Relaxed surfaces of CaAs2P (P-1)

Miller indices refer to the conventional cell with roughly a = 5.8 Å, b = 5.8 Å, c = 5.7 Å, alpha = 80.0°, beta = 69.6°, gamma = 75.7°. A slab's termination, or an adsorbate's site, needn't be the most stable one. Unless it was free, the lattice is the bulk crystal's, which may come from another functional.

A (100) slab (12 As, 6 Ca and 6 P atoms), relaxed in r2SCAN+rVV10 with the first 8 atoms held:
24
Lattice="5.7752 0 0 0.9732 5.7475 0 0 0 29.2769" pbc="T T F"
Ca 2.794 2.763 12.818
As 5.25 5.181 13.481
As 2.875 5.662 13.455
P 5.6 2.886 13.734
P 4.374 2.469 15.543
As 4.723 0.174 15.796
As 2.297 5.44 15.822
Ca 1.404 2.592 16.459
As 1.484 3.957 7.935
Ca 1.306 1.073 8.031
As 3.868 3.473 8.115
P 4.14 1.2 8.533
P 2.979 0.746 10.379
As 0.927 3.736 10.354
As 4.296 4.174 10.436
Ca 5.752 0.88 11.253
Ca 4.222 4.474 18.024
As 5.677 1.18 18.841
As 3.272 1.619 18.923
P 1.22 4.608 18.898
P 5.834 4.155 20.744
As 0.33 1.881 21.162
Ca 2.893 4.282 21.246
As 2.714 1.398 21.342

A (1-10) slab (12 As, 6 Ca and 6 P atoms), relaxed in r2SCAN+rVV10:
24
Lattice="5.8294 0 0 2.8717 8.6076 0 0 0 24.1698" pbc="T T F"
P 4.857 4.512 7.716
As 7.116 4.992 7.711
As 1.978 1.428 7.805
Ca 4.848 1.504 8.657
Ca 4.611 7.157 8.844
As 7.489 6.932 9.206
As 2.019 3.289 9.342
P 4.224 4.084 9.783
P 0.822 0.398 11.038
As 3.068 1.037 11.286
As 6.49 6.103 11.27
Ca 6.225 3.103 12.018
Ca 3.505 5.862 12.152
As 3.24 2.862 12.9
As 6.662 7.928 12.884
P 3.079 8.567 13.131
P 5.507 4.881 14.387
As 7.711 5.676 14.828
As 2.242 2.032 14.964
Ca 5.12 1.808 15.326
Ca 4.883 7.461 15.513
As 7.753 7.537 16.365
As 2.615 3.973 16.459
P 4.874 4.453 16.454
